Relaxed structures: P-3m1 PtSe2(0001) on P63mc ZnS(0001)A [4H polytype]

4 cells of PtSe2(0001) on 4 of ZnS(0001)A, with [2-1-10] along [11-20]; the film is strained by +1.8% and +1.8% in the plane and −2.6% along its normal. The learned potential PET-MAD placed the film on the substrate, for up to three pairs of terminations. DFT then relaxed up to 6 Å on each side of the interface, with the rest of the substrate held and the rest of the film rigid, and the same atoms of each slab alone.

The interface (12 Pt, 32 S, 24 Se and 32 Zn atoms), relaxed in r2SCAN+rVV10:
100
Lattice="7.5918 0 0 -3.7959 6.5747 0 0 0 53.76" pbc="T T F"
S 3.794 2.159 7.272
S -1.864 5.505 7.275
S 1.863 5.505 7.275
Zn 3.795 0.009 8.152
Zn 2.279 3.515 8.208
Zn 5.309 3.516 8.206
Zn 3.794 6.139 8.207
S -0.002 0.02 10.471
S 3.795 0.003 10.498
S -1.886 3.282 10.47
S 1.881 3.282 10.47
Zn 1.915 1.089 11.256
Zn 5.675 1.089 11.255
Zn -0.002 4.406 11.255
Zn 3.793 4.387 11.267
S 1.898 1.096 13.588
S 5.694 1.096 13.588
S 0 4.383 13.588
S 3.796 4.383 13.588
Zn 0 0 14.367
Zn 3.796 0 14.367
Zn -1.898 3.287 14.367
Zn 1.898 3.287 14.367
S 0 0 16.691
S 3.796 0 16.691
S -1.898 3.287 16.691
S 1.898 3.287 16.691
Zn 0 2.192 17.47
Zn 3.796 2.192 17.47
Zn -1.898 5.479 17.47
Zn 1.898 5.479 17.47
S 0 2.192 19.8
S 3.796 2.192 19.8
S -1.898 5.479 19.8
S 1.898 5.479 19.8
Zn 0 0 20.58
Zn 3.796 0 20.58
Zn -1.898 3.287 20.58
Zn 1.898 3.287 20.58
S 0 0 22.903
S 3.796 0 22.903
S -1.898 3.287 22.903
S 1.898 3.287 22.903
Zn 1.898 1.096 23.682
Zn 5.694 1.096 23.682
Zn 0 4.383 23.682
Zn 3.796 4.383 23.682
S 1.901 1.093 25.974
S 5.698 1.163 26.026
S -0.057 4.346 26.026
S 3.86 4.346 26.026
Zn 1.902 3.3 26.682
Zn 0.017 6.565 26.682
Zn 3.787 6.564 26.682
Zn -1.894 3.284 27.121
S 1.907 3.287 28.989
S -3.791 6.567 28.99
S 0.014 6.567 28.989
Zn 1.907 5.473 29.282
S -1.889 3.282 29.588
Zn 0.199 2.077 30.085
Zn 3.619 2.078 30.084
Zn -1.887 5.691 30.084
S 1.91 1.091 31.445
Se 1.921 5.475 33.548
Se -0.038 2.223 33.598
Se 3.877 2.222 33.598
Se -1.876 5.407 33.6
Pt 1.92 3.29 34.836
Pt -3.78 6.568 34.836
Pt 0.029 6.567 34.836
Pt -1.876 3.283 34.95
Se 1.921 1.092 36.081
Se 5.716 1.057 36.132
Se 0.053 4.397 36.131
Se 3.787 4.397 36.13
Se 0.018 2.19 38.715
Se 3.814 2.19 38.715
Se -1.88 5.478 38.715
Se 1.916 5.478 38.715
Pt -1.88 3.286 39.981
Pt 1.916 3.286 39.981
Pt -3.778 6.573 39.981
Pt 0.018 6.573 39.981
Se 1.916 1.095 41.247
Se 5.712 1.095 41.247
Se 0.019 4.382 41.247
Se 3.814 4.382 41.247
Se 0.021 2.189 43.91
Se 3.816 2.189 43.91
Se -1.877 5.476 43.91
Se 1.918 5.476 43.91
Pt -1.876 3.284 45.161
Pt 1.92 3.284 45.161
Pt -3.774 6.572 45.161
Pt 0.022 6.572 45.161
Se 1.919 1.093 46.431
Se 5.715 1.093 46.431
Se 0.021 4.38 46.431
Se 3.817 4.38 46.431

The strained slab of P-3m1 PtSe2(0001) alone (12 Pt and 24 Se atoms), relaxed in r2SCAN+rVV10:
36
Lattice="7.5918 0 0 -3.7959 6.5747 0 0 0 25.92" pbc="T T F"
Se 1.89 1.113 6.51
Se 5.687 1.115 6.509
Se -0.008 4.401 6.509
Se 3.788 4.401 6.51
Pt -0.007 0.018 7.781
Pt 3.789 0.018 7.78
Pt -1.906 3.306 7.781
Pt 1.89 3.305 7.78
Se -0.009 2.21 9.032
Se 3.787 2.21 9.033
Se -1.906 5.498 9.033
Se 1.889 5.497 9.032
Se 1.887 1.115 11.694
Se 5.683 1.115 11.694
Se -0.011 4.403 11.694
Se 3.785 4.403 11.694
Pt -0.011 0.02 12.961
Pt 3.785 0.02 12.961
Pt -1.909 3.307 12.961
Pt 1.887 3.307 12.961
Se -0.011 2.211 14.227
Se 3.785 2.211 14.227
Se -1.909 5.499 14.227
Se 1.887 5.499 14.227
Se 1.889 1.117 16.89
Se 5.685 1.117 16.89
Se -0.009 4.404 16.89
Se 3.787 4.404 16.89
Pt -0.008 0.022 18.141
Pt 3.788 0.022 18.141
Pt -1.906 3.309 18.141
Pt 1.89 3.309 18.141
Se -0.008 2.213 19.411
Se 3.788 2.213 19.411
Se -1.906 5.5 19.411
Se 1.89 5.5 19.411

The interface (12 Pt, 32 S, 24 Se and 32 Zn atoms), relaxed in r2SCAN+rVV10:
100
Lattice="7.5918 0 0 -3.7959 6.5747 0 0 0 53.76" pbc="T T F"
S -1.9 3.336 7.303
S -3.764 6.56 7.302
S -0.039 6.561 7.304
Zn -0.384 1.977 8.232
Zn 4.178 1.977 8.233
Zn -1.901 5.486 8.19
Zn 1.894 5.923 8.234
S 0.001 2.197 10.503
S 3.793 2.196 10.504
S -1.899 5.483 10.545
S 1.897 5.48 10.505
Zn -1.899 3.304 11.296
Zn 1.897 3.291 11.281
Zn -3.784 6.572 11.296
Zn -0.013 6.571 11.296
S 0 0 13.62
S 3.796 0 13.62
S -1.898 3.287 13.62
S 1.898 3.287 13.62
Zn 1.898 1.096 14.399
Zn 5.694 1.096 14.399
Zn 0 4.383 14.399
Zn 3.796 4.383 14.399
S 1.898 1.096 16.73
S 5.694 1.096 16.73
S 0 4.383 16.73
S 3.796 4.383 16.73
Zn 0 0 17.509
Zn 3.796 0 17.509
Zn -1.898 3.287 17.509
Zn 1.898 3.287 17.509
S 0 0 19.832
S 3.796 0 19.832
S -1.898 3.287 19.832
S 1.898 3.287 19.832
Zn 0 2.192 20.611
Zn 3.796 2.192 20.611
Zn -1.898 5.479 20.611
Zn 1.898 5.479 20.611
S 0 2.192 22.942
S 3.796 2.192 22.942
S -1.898 5.479 22.942
S 1.898 5.479 22.942
Zn 0 0 23.722
Zn 3.796 0 23.722
Zn -1.898 3.287 23.722
Zn 1.898 3.287 23.722
S 0 0 25.999
S -1.836 3.322 26.06
S 1.838 3.322 26.06
S 0.001 6.504 26.061
Zn 1.925 1.111 26.716
Zn 5.668 1.111 26.717
Zn 3.797 4.353 26.715
Zn 0.001 4.383 27.165
S 1.898 1.097 29.026
S 5.696 1.097 29.028
S 3.796 4.385 29.025
Zn 0.001 0.001 29.289
S 0.001 4.385 29.618
Zn 3.797 0.224 30.121
Zn 2.089 3.179 30.119
Zn 5.503 3.18 30.12
S 3.795 2.197 31.499
Se 1.841 1.082 33.607
Se 5.738 1.082 33.609
Se -0.007 4.399 33.57
Se 3.789 4.456 33.608
Pt 3.789 0.011 34.853
Pt -1.9 3.305 34.852
Pt 1.887 3.304 34.852
Pt -0.006 0.015 34.952
Se -0.007 2.236 36.14
Se 3.789 2.207 36.097
Se -1.879 5.479 36.141
Se 1.866 5.479 36.139
Se 1.893 1.109 38.717
Se 5.689 1.109 38.717
Se -0.005 4.397 38.717
Se 3.791 4.397 38.717
Pt -0.005 0.014 39.984
Pt 3.791 0.014 39.984
Pt -1.903 3.301 39.984
Pt 1.893 3.301 39.984
Se -0.004 2.206 41.25
Se 3.792 2.206 41.25
Se -1.902 5.493 41.25
Se 1.893 5.493 41.25
Se 1.896 1.111 43.913
Se 5.692 1.111 43.913
Se -0.002 4.398 43.913
Se 3.794 4.398 43.913
Pt -0.001 0.016 45.164
Pt 3.795 0.016 45.164
Pt -1.899 3.304 45.164
Pt 1.897 3.304 45.164
Se -0.001 2.207 46.434
Se 3.795 2.207 46.434
Se -1.899 5.495 46.434
Se 1.897 5.495 46.434
